Relaxed structures: Ibam V6Si5(110) on Fm-3m TaN(100)

2 cells of V6Si5(110) on 9 of TaN(100), with [1-11] along [011]; the film is strained by +4.7% and −1.1% in the plane and −0.9% along its normal. The learned potential PET-MAD placed the film on the substrate, for up to three pairs of terminations. DFT then relaxed up to 6 Å on each side of the interface, with the rest of the substrate held and the rest of the film rigid, and the same atoms of each slab alone.

The interface (54 N, 40 Si, 54 Ta and 48 V atoms), relaxed in r2SCAN+rVV10:
196
Lattice="-9.3095 0 0 -3.1032 -9.3095 0 0 0 40.32" pbc="T T F"
N -9.587 -6.307 7.115
N -6.484 -6.307 7.115
N -3.381 -6.307 7.115
N -9.587 -3.204 7.115
N -6.484 -3.204 7.115
N -3.381 -3.204 7.115
N -6.484 -0.101 7.115
N -3.381 -0.101 7.115
N -0.277 -0.101 7.115
Ta -11.14 -7.862 7.476
Ta -8.037 -7.862 7.476
Ta -4.934 -7.862 7.476
Ta -8.037 -4.759 7.476
Ta -4.934 -4.759 7.476
Ta -1.831 -4.759 7.476
Ta -8.037 -1.655 7.476
Ta -4.934 -1.655 7.476
Ta -1.831 -1.655 7.476
Ta -9.547 -6.285 9.402
Ta -6.444 -6.285 9.402
Ta -3.341 -6.285 9.402
Ta -9.547 -3.182 9.402
Ta -6.444 -3.182 9.402
Ta -3.341 -3.182 9.402
Ta -6.444 -0.079 9.402
Ta -3.341 -0.079 9.402
Ta -0.238 -0.079 9.402
N -11.098 -7.833 9.653
N -7.995 -7.833 9.653
N -4.892 -7.833 9.653
N -7.995 -4.73 9.653
N -4.892 -4.73 9.653
N -1.789 -4.73 9.653
N -7.995 -1.627 9.653
N -4.892 -1.627 9.653
N -1.789 -1.627 9.653
N -9.61 -6.299 11.656
N -6.507 -6.299 11.656
N -3.404 -6.299 11.656
N -9.61 -3.196 11.656
N -6.507 -3.196 11.656
N -3.404 -3.196 11.656
N -6.507 -0.093 11.656
N -3.404 -0.093 11.656
N -0.301 -0.093 11.656
Ta -11.154 -7.848 11.868
Ta -8.05 -7.848 11.868
Ta -4.947 -7.848 11.868
Ta -8.05 -4.745 11.868
Ta -4.947 -4.745 11.868
Ta -1.844 -4.745 11.868
Ta -8.05 -1.641 11.868
Ta -4.947 -1.641 11.868
Ta -1.844 -1.641 11.868
Ta -3.515 -3.264 13.847
N -4.73 -7.796 13.941
Ta -6.516 -6.449 13.92
Ta -9.665 -6.238 13.877
Ta -3.235 -6.176 13.895
Ta -6.356 -3.195 13.893
Ta -9.509 -3.098 13.923
Ta -6.518 -0.178 13.856
Ta -0.23 -0.188 13.862
Ta -6.455 -9.262 13.993
N -8.211 -7.874 14.024
N -7.979 -4.752 13.969
N -1.761 -4.553 14.045
N -1.938 -1.679 13.951
N -11.138 -7.881 14.097
N -4.998 -4.906 14.111
N -4.874 -1.554 14.135
N -7.931 -1.701 14.184
N -3.258 -3.099 16.015
N -3.372 -9.274 16.097
Ta -5.06 -7.819 16.053
N -9.665 -6.327 16.102
N -3.375 -6.336 16.135
Ta -8.075 -4.882 16.112
N -9.543 -3.238 16.142
Ta -1.635 -1.597 16.077
Ta -7.99 -7.797 16.195
N -6.431 -6.23 16.18
Ta -1.938 -4.76 16.215
N -6.569 -3.244 16.216
N -3.414 -0.161 16.242
N -6.381 -0.099 16.157
Ta -4.841 -4.646 16.327
Ta -4.928 -1.796 16.344
Ta -11.081 -7.93 16.361
Ta -8.035 -1.559 16.416
N -4.903 -7.771 18.124
N -8.126 -7.786 18.242
N -1.811 -4.9 18.226
N -8.118 -4.814 18.208
Ta -3.374 -3.229 18.244
N -1.791 -1.731 18.165
Ta -0.262 -0.228 18.324
N -11.09 -7.795 18.464
N -4.964 -4.847 18.46
N -4.866 -1.647 18.51
Ta -6.548 -0.246 18.453
Ta -3.256 -0.076 18.513
Ta -6.511 -3.247 18.583
N -8.104 -1.809 18.607
Ta -6.514 -6.454 18.896
Ta -3.48 -6.36 18.917
Ta -9.616 -3.256 18.863
Ta -9.57 -6.25 19.061
Si -4.471 -8.566 20.493
V -11.414 -8.085 20.494
V -4.572 -1.713 20.499
V -4.861 -4.37 20.579
Si -2.49 -3.436 20.61
Si -7.331 -4.751 20.755
Si -9.277 -9.16 21
V -6.801 -8.749 21.023
V -9.583 -4.071 21.177
V -5.624 -6.567 21.266
V -7.216 -2.33 21.404
V -8.685 -6.722 21.491
V -2.473 -5.854 21.54
V -0.965 -1.49 21.586
Si -3.176 -0.988 22.84
Si -8.268 -0.59 22.821
V -3.905 -8.059 22.886
Si -10.581 -7.616 22.915
Si -5.238 -2.784 22.923
Si -4.548 -5.299 22.951
V -2.673 -3.553 22.98
Si -6.955 -7.43 23.15
Si -9.858 -5.301 23.157
V -7.104 -4.724 23.205
Si -8.951 -2.907 23.155
V -5.568 -0.156 23.314
V -1.132 -1.254 24.192
V -2.717 -6.084 24.271
V -7.067 -2.16 24.722
V -8.729 -6.868 24.777
V -5.577 -6.462 25.018
V -4.039 -1.825 25.037
V -10.96 -8.819 25.057
V -6.342 -8.812 25.052
V -4.82 -4.107 25.079
V -9.389 -4.122 25.199
Si -3.955 -8.233 25.334
Si -2.406 -3.595 25.356
Si -7.161 -4.75 25.787
Si -5.61 -0.095 25.787
Si -10.684 -6.298 26.168
Si -9.132 -1.643 26.168
Si -3.716 -5.733 26.523
Si -2.164 -1.079 26.523
Si -7.239 -7.281 26.908
Si -5.687 -2.627 26.908
Si -12.014 -8.472 27.377
Si -10.462 -3.817 27.377
V -9.605 -7.903 27.601
V -5.001 -7.89 27.552
V -8.832 -5.576 27.601
V -8.053 -3.248 27.601
V -3.449 -3.235 27.552
V -7.28 -0.922 27.601
V -5.735 -5.184 27.959
V -4.183 -0.529 27.959
V -2.395 -6.044 28.449
V -0.844 -1.389 28.449
Si -9.239 -9.302 29.578
V -7.209 -7.307 29.578
Si -7.687 -4.647 29.578
V -5.657 -2.653 29.578
Si -5.281 -9.055 29.686
Si -4.483 -6.753 29.681
Si -3.73 -4.4 29.686
Si -2.932 -2.098 29.681
V -11.802 -8.521 29.764
Si -9.756 -6.557 29.758
V -10.251 -3.866 29.764
Si -8.205 -1.902 29.758
V -5.778 -5.122 30.942
V -4.226 -0.467 30.942
V -2.483 -5.975 31.29
V -0.931 -1.32 31.29
V -9.411 -8.004 31.715
V -8.604 -5.584 31.71
V -7.859 -3.349 31.715
V -7.052 -0.929 31.71
V -4.783 -7.914 31.818
V -3.232 -3.26 31.818
Si -11.805 -8.496 32.211
Si -7.071 -7.414 32.202
Si -10.254 -3.842 32.211
Si -5.52 -2.76 32.202
Si -4.383 -5.316 32.897
Si -2.832 -0.661 32.897
Si -6.721 -4.998 33.259
Si -5.169 -0.343 33.259

The slab of Fm-3m TaN(100) alone (54 N and 54 Ta atoms), relaxed in r2SCAN+rVV10:
108
Lattice="-9.3095 0 0 -3.1032 -9.3095 0 0 0 25.6" pbc="T T F"
N -9.587 -6.307 7.025
N -6.484 -6.307 7.025
N -3.381 -6.307 7.025
N -9.587 -3.204 7.025
N -6.484 -3.204 7.025
N -3.381 -3.204 7.025
N -6.484 -0.101 7.025
N -3.381 -0.101 7.025
N -0.277 -0.101 7.025
Ta -11.14 -7.862 7.386
Ta -8.037 -7.862 7.386
Ta -4.934 -7.862 7.386
Ta -8.037 -4.759 7.386
Ta -4.934 -4.759 7.386
Ta -1.831 -4.759 7.386
Ta -8.037 -1.655 7.386
Ta -4.934 -1.655 7.386
Ta -1.831 -1.655 7.386
Ta -9.547 -6.285 9.311
Ta -6.444 -6.285 9.311
Ta -3.341 -6.285 9.311
Ta -9.547 -3.182 9.311
Ta -6.444 -3.182 9.311
Ta -3.341 -3.182 9.311
Ta -6.444 -0.079 9.311
Ta -3.341 -0.079 9.311
Ta -0.238 -0.079 9.311
N -11.098 -7.833 9.562
N -7.995 -7.833 9.562
N -4.892 -7.833 9.562
N -7.995 -4.73 9.562
N -4.892 -4.73 9.562
N -1.789 -4.73 9.562
N -7.995 -1.627 9.562
N -4.892 -1.627 9.562
N -1.789 -1.627 9.562
N -9.61 -6.299 11.566
N -6.507 -6.299 11.566
N -3.404 -6.299 11.566
N -9.61 -3.196 11.566
N -6.507 -3.196 11.566
N -3.404 -3.196 11.566
N -6.507 -0.093 11.566
N -3.404 -0.093 11.566
N -0.301 -0.093 11.566
Ta -11.154 -7.848 11.777
Ta -8.05 -7.848 11.777
Ta -4.947 -7.848 11.777
Ta -8.05 -4.745 11.777
Ta -4.947 -4.745 11.777
Ta -1.844 -4.745 11.777
Ta -8.05 -1.641 11.777
Ta -4.947 -1.641 11.777
Ta -1.844 -1.641 11.777
Ta -9.313 -9.196 13.748
Ta -6.203 -9.202 13.745
Ta -3.089 -9.207 13.745
Ta -9.292 -6.103 13.744
Ta -6.204 -6.096 13.748
Ta -3.106 -6.094 13.747
Ta -9.315 -2.989 13.748
Ta -6.195 -2.998 13.744
Ta -3.094 -2.997 13.746
N -7.752 -7.655 14.021
N -4.654 -7.657 14.015
N -10.863 -7.645 14.016
N -1.547 -4.558 14.016
N -7.761 -4.545 14.016
N -4.651 -4.546 14.022
N -7.752 -1.453 14.019
N -4.657 -1.446 14.016
N -1.551 -1.439 14.021
N -9.404 -9.271 16.012
N -6.305 -9.288 16.004
N -3.175 -9.269 16.008
N -9.388 -6.172 16.006
N -6.288 -6.164 16.012
N -3.208 -6.184 16.003
N -9.411 -3.075 16.009
N -6.292 -3.079 16.004
N -3.177 -3.058 16.009
Ta -10.948 -7.701 16.223
Ta -7.837 -7.722 16.227
Ta -4.753 -7.735 16.219
Ta -7.851 -4.609 16.221
Ta -4.729 -4.61 16.227
Ta -1.646 -4.633 16.219
Ta -7.841 -1.526 16.224
Ta -4.752 -1.517 16.22
Ta -1.629 -1.498 16.226
Ta -9.296 -9.183 18.144
Ta -6.191 -9.187 18.143
Ta -3.087 -9.196 18.142
Ta -9.286 -6.098 18.142
Ta -6.194 -6.079 18.143
Ta -3.086 -6.078 18.141
Ta -9.296 -2.974 18.142
Ta -6.191 -2.986 18.143
Ta -3.094 -2.979 18.142
N -10.863 -7.646 18.532
N -7.751 -7.647 18.543
N -4.652 -7.644 18.521
N -7.761 -4.542 18.53
N -4.653 -4.542 18.542
N -1.545 -4.543 18.522
N -7.752 -1.44 18.536
N -4.656 -1.438 18.529
N -1.554 -1.44 18.54

The strained slab of Ibam V6Si5(110) alone (40 Si and 48 V atoms), relaxed in r2SCAN+rVV10:
88
Lattice="-9.3095 0 0 -3.1032 -9.3095 0 0 0 25.92" pbc="T T F"
Si -4.339 -8.117 6.478
Si -2.788 -3.462 6.478
Si -9.068 -9.196 6.665
Si -7.517 -4.541 6.665
V -11.37 -8.573 7.031
V -9.818 -3.919 7.031
V -6.703 -8.597 7.135
V -5.151 -3.942 7.135
V -5.92 -6.336 7.175
V -4.369 -1.681 7.175
V -8.772 -6.741 7.646
V -2.893 -5.991 7.61
V -7.22 -2.086 7.646
V -1.342 -1.336 7.61
V -4.394 -8.034 9.016
V -2.842 -3.379 9.016
Si -10.777 -7.486 9.083
Si -4.829 -5.32 9.089
Si -10.079 -5.152 9.059
Si -9.225 -2.832 9.083
Si -3.277 -0.665 9.089
Si -8.527 -0.498 9.059
Si -6.971 -7.267 9.22
Si -5.42 -2.612 9.22
V -8.867 -9.254 9.294
V -7.315 -4.599 9.294
V -2.855 -5.866 10.344
V -1.303 -1.211 10.344
V -8.865 -6.679 10.819
V -7.314 -2.024 10.819
V -11.137 -8.657 11.231
V -6.541 -8.638 11.212
V -5.766 -6.32 11.203
V -9.585 -4.002 11.231
V -4.989 -3.983 11.212
V -4.214 -1.665 11.203
Si -4.125 -8.076 11.45
Si -2.573 -3.421 11.45
Si -8.895 -9.26 11.9
Si -7.343 -4.605 11.9
Si -10.866 -6.153 12.281
Si -9.314 -1.498 12.281
Si -3.898 -5.589 12.636
Si -2.346 -0.934 12.636
Si -7.421 -7.137 13.021
Si -5.869 -2.482 13.021
Si -2.886 -8.327 13.489
Si -1.335 -3.672 13.489
V -9.787 -7.759 13.713
V -5.182 -7.745 13.665
V -9.014 -5.432 13.714
V -8.235 -3.104 13.713
V -3.631 -3.09 13.665
V -7.462 -0.777 13.714
V -5.917 -5.039 14.072
V -4.365 -0.385 14.072
V -2.577 -5.9 14.561
V -1.025 -1.245 14.561
Si -9.421 -9.158 15.691
V -7.391 -7.163 15.69
Si -7.869 -4.503 15.691
V -5.839 -2.508 15.69
Si -5.463 -8.91 15.799
Si -4.665 -6.608 15.794
Si -3.911 -4.255 15.799
Si -3.114 -1.953 15.794
V -11.984 -8.376 15.877
Si -9.938 -6.412 15.87
V -10.433 -3.722 15.877
Si -8.386 -1.758 15.87
V -5.96 -4.977 17.055
V -4.408 -0.322 17.055
V -2.665 -5.831 17.402
V -1.113 -1.176 17.402
V -9.593 -7.859 17.828
V -8.786 -5.439 17.823
V -8.041 -3.205 17.828
V -7.234 -0.784 17.823
V -4.965 -7.77 17.93
V -3.414 -3.115 17.93
Si -11.987 -8.352 18.324
Si -7.253 -7.27 18.314
Si -10.435 -3.697 18.324
Si -5.701 -2.615 18.314
Si -4.565 -5.172 19.01
Si -3.014 -0.517 19.01
Si -6.902 -4.853 19.371
Si -5.351 -0.198 19.371

The interface (54 N, 40 Si, 54 Ta and 48 V atoms), relaxed in r2SCAN+rVV10:
196
Lattice="-9.3095 0 0 -3.1032 -9.3095 0 0 0 40.32" pbc="T T F"
N -9.587 -6.307 7.184
N -6.484 -6.307 7.184
N -3.381 -6.307 7.184
N -9.587 -3.204 7.184
N -6.484 -3.204 7.184
N -3.381 -3.204 7.184
N -6.484 -0.101 7.184
N -3.381 -0.101 7.184
N -0.277 -0.101 7.184
Ta -11.14 -7.862 7.546
Ta -8.037 -7.862 7.546
Ta -4.934 -7.862 7.546
Ta -8.037 -4.759 7.546
Ta -4.934 -4.759 7.546
Ta -1.831 -4.759 7.546
Ta -8.037 -1.655 7.546
Ta -4.934 -1.655 7.546
Ta -1.831 -1.655 7.546
Ta -9.547 -6.285 9.471
Ta -6.444 -6.285 9.471
Ta -3.341 -6.285 9.471
Ta -9.547 -3.182 9.471
Ta -6.444 -3.182 9.471
Ta -3.341 -3.182 9.471
Ta -6.444 -0.079 9.471
Ta -3.341 -0.079 9.471
Ta -0.238 -0.079 9.471
N -11.098 -7.833 9.722
N -7.995 -7.833 9.722
N -4.892 -7.833 9.722
N -7.995 -4.73 9.722
N -4.892 -4.73 9.722
N -1.789 -4.73 9.722
N -7.995 -1.627 9.722
N -4.892 -1.627 9.722
N -1.789 -1.627 9.722
N -9.61 -6.299 11.726
N -6.507 -6.299 11.726
N -3.404 -6.299 11.726
N -9.61 -3.196 11.726
N -6.507 -3.196 11.726
N -3.404 -3.196 11.726
N -6.507 -0.093 11.726
N -3.404 -0.093 11.726
N -0.301 -0.093 11.726
Ta -11.154 -7.848 11.937
Ta -8.05 -7.848 11.937
Ta -4.947 -7.848 11.937
Ta -8.05 -4.745 11.937
Ta -4.947 -4.745 11.937
Ta -1.844 -4.745 11.937
Ta -8.05 -1.641 11.937
Ta -4.947 -1.641 11.937
Ta -1.844 -1.641 11.937
Ta -6.47 -6.412 13.941
Ta -9.53 -6.225 13.94
Ta -3.358 -3.189 13.925
Ta -6.533 -0.225 13.931
Ta -0.187 -0.094 13.924
Ta -6.405 -9.2 13.954
Ta -3.307 -6.153 13.964
Ta -9.608 -3.238 13.957
Ta -6.398 -3.081 13.954
N -8.141 -7.884 14.126
N -4.739 -7.769 14.148
N -7.92 -4.7 14.135
N -4.793 -1.54 14.13
N -11.091 -7.795 14.157
N -4.969 -4.74 14.154
N -1.787 -4.704 14.207
N -8.093 -1.741 14.18
N -1.818 -1.592 14.15
N -6.518 -9.237 16.175
N -6.476 -6.436 16.16
N -9.603 -6.178 16.224
N -3.33 -6.238 16.247
N -9.567 -3.188 16.174
N -3.323 -3.246 16.196
N -6.44 -3.094 16.19
N -6.399 -0.187 16.151
N -0.256 -0.075 16.184
Ta -7.861 -4.733 16.34
Ta -4.699 -1.647 16.348
Ta -11.058 -7.878 16.418
Ta -4.854 -7.865 16.381
Ta -8.232 -7.815 16.375
Ta -5.049 -4.781 16.4
Ta -1.88 -1.594 16.415
Ta -8.04 -1.497 16.413
Ta -1.8 -4.666 16.475
N -4.97 -1.729 18.333
Ta -9.694 -9.279 18.37
N -4.734 -7.923 18.43
N -8.049 -7.7 18.402
Ta -6.524 -6.056 18.405
N -4.793 -4.557 18.4
N -8.082 -4.484 18.363
Ta -3.16 -0.203 18.375
N -1.769 -4.701 18.51
N -1.688 -1.746 18.502
N -8.085 -1.645 18.46
N -11.196 -7.775 18.557
Ta -6.476 -3.071 19.122
Ta -9.517 -6.279 19.24
Ta -3.328 -6.269 19.16
Ta -3.367 -3.162 19.241
Ta -9.515 -3.128 19.243
Ta -3.415 -9.218 19.601
Si -5.402 -5.837 20.662
Si -7.686 -5.144 20.747
Si -3.817 -0.868 20.669
Si -6.437 -0.607 20.826
Si -11.091 -6.792 21.276
Si -5.007 -3.233 21.391
Si -9.525 -1.953 21.431
Si -6.532 -7.848 21.631
V -7.317 -2.8 21.75
V -8.842 -7.333 21.804
V -3.393 -5.011 21.824
V -2.608 -2.715 21.829
V -4.073 -7.427 21.863
V -1.834 -0.307 21.967
V -9.649 -4.606 22.346
V -11.233 -9.214 22.469
V -4.889 -0.83 22.727
V -6.352 -5.469 22.784
V -11.051 -6.677 23.797
Si -2.357 -4.012 23.882
V -9.588 -2.102 23.858
Si -3.898 -8.673 23.955
Si -9.176 -8.49 24
Si -8.383 -6.19 23.979
Si -4.347 -5.967 24.016
Si -7.657 -3.843 23.979
Si -6.865 -1.554 23.978
Si -2.882 -1.341 24.027
V -4.884 -3.275 24.058
V -6.384 -7.918 24.174
V -11.276 -9.196 25.24
V -9.756 -4.576 25.223
V -6.359 -5.39 25.692
V -4.796 -0.761 25.742
V -8.674 -7.355 26.11
V -4.068 -7.339 26.062
V -3.29 -5.01 26.062
V -7.122 -2.7 26.11
V -2.516 -2.684 26.062
V -1.739 -0.355 26.062
Si -10.968 -6.769 26.291
Si -9.416 -2.114 26.291
Si -6.435 -7.963 26.758
Si -4.883 -3.308 26.758
Si -8.405 -4.856 27.139
Si -6.854 -0.201 27.139
Si -2.989 -8.946 27.494
Si -1.438 -4.291 27.494
Si -4.96 -5.839 27.878
Si -3.409 -1.185 27.878
Si -9.729 -7.002 28.321
Si -8.178 -2.347 28.321
V -7.309 -6.455 28.549
V -2.724 -6.44 28.534
V -5.757 -1.8 28.549
V -1.172 -1.786 28.534
V -8.09 -8.768 28.559
V -6.539 -4.113 28.559
V -4.985 -8.396 28.93
V -3.434 -3.741 28.93
V -11.007 -9.241 29.421
V -9.455 -4.586 29.421
Si -6.867 -7.836 30.535
V -4.947 -5.839 30.496
Si -5.315 -3.181 30.535
V -3.395 -1.185 30.496
Si -3.076 -7.624 30.661
V -9.47 -7.096 30.744
Si -2.237 -5.285 30.675
Si -7.476 -5.131 30.658
Si -1.524 -2.969 30.661
V -7.919 -2.441 30.744
Si -0.686 -0.63 30.675
Si -5.925 -0.476 30.658
V -11.003 -9.171 32.129
V -5.076 -8.359 32.123
V -9.452 -4.516 32.129
V -3.524 -3.704 32.123
V -7.962 -8.746 32.559
V -7.199 -6.522 32.626
V -6.41 -4.091 32.559
V -5.648 -1.867 32.626
V -2.551 -6.502 32.699
V -1 -1.847 32.699
Si -4.825 -5.888 33.08
Si -3.274 -1.233 33.08
Si -9.592 -7.007 33.231
Si -8.04 -2.353 33.231

The strained slab of Ibam V6Si5(110) alone (40 Si and 48 V atoms), relaxed in r2SCAN+rVV10:
88
Lattice="-9.3095 0 0 -3.1032 -9.3095 0 0 0 25.92" pbc="T T F"
Si -5.428 -5.617 6.548
Si -3.877 -0.962 6.548
Si -7.75 -5.341 6.846
Si -6.199 -0.686 6.846
Si -11.185 -6.746 7.546
Si -9.633 -2.091 7.546
Si -6.624 -7.815 7.563
Si -5.072 -3.16 7.563
V -8.9 -7.3 7.986
V -7.348 -2.645 7.986
V -4.266 -7.245 8.064
V -3.524 -5.003 8.075
V -2.714 -2.591 8.064
V -1.973 -0.348 8.075
V -11.158 -9.262 8.5
V -9.607 -4.608 8.501
V -6.358 -5.43 8.856
V -4.806 -0.775 8.856
Si -3.931 -8.666 10.023
V -11.223 -6.704 10.013
Si -2.38 -4.011 10.023
V -9.672 -2.049 10.013
Si -9.204 -8.463 10.121
Si -8.396 -6.168 10.115
Si -7.653 -3.808 10.121
Si -6.845 -1.513 10.115
V -6.453 -7.895 10.208
Si -4.45 -5.934 10.213
V -4.901 -3.24 10.208
Si -2.898 -1.279 10.213
V -11.311 -9.184 11.348
V -9.759 -4.529 11.348
V -6.387 -5.371 11.854
V -4.836 -0.716 11.854
V -8.697 -7.329 12.25
V -4.091 -7.313 12.202
V -3.314 -4.984 12.202
V -7.145 -2.674 12.25
V -2.539 -2.658 12.202
V -1.762 -0.329 12.202
Si -10.991 -6.743 12.431
Si -9.439 -2.088 12.431
Si -6.458 -7.937 12.898
Si -4.906 -3.282 12.898
Si -8.428 -4.83 13.279
Si -6.877 -0.175 13.279
Si -3.012 -8.92 13.634
Si -1.461 -4.266 13.634
Si -4.984 -5.814 14.018
Si -3.432 -1.159 14.018
Si -9.753 -6.976 14.461
Si -8.201 -2.321 14.461
V -8.113 -8.742 14.699
V -7.332 -6.429 14.689
V -2.747 -6.415 14.674
V -6.562 -4.087 14.699
V -5.781 -1.775 14.689
V -1.195 -1.76 14.674
V -5.008 -8.37 15.07
V -3.457 -3.715 15.07
V -11.03 -9.215 15.561
V -9.479 -4.561 15.561
V -4.97 -5.814 16.636
V -3.418 -1.159 16.636
Si -6.89 -7.81 16.675
Si -5.338 -3.155 16.675
Si -3.099 -7.598 16.801
Si -2.26 -5.259 16.815
Si -7.5 -5.105 16.798
Si -1.547 -2.944 16.801
Si -0.709 -0.605 16.815
Si -5.948 -0.45 16.798
V -9.494 -7.07 16.884
V -7.942 -2.415 16.884
V -11.026 -9.145 18.269
V -5.099 -8.333 18.263
V -9.475 -4.49 18.269
V -3.547 -3.678 18.263
V -7.985 -8.72 18.699
V -6.433 -4.065 18.699
V -7.223 -6.496 18.766
V -2.574 -6.476 18.838
V -5.671 -1.841 18.766
V -1.023 -1.821 18.838
Si -4.848 -5.862 19.22
Si -3.297 -1.207 19.22
Si -9.615 -6.982 19.371
Si -8.064 -2.327 19.371
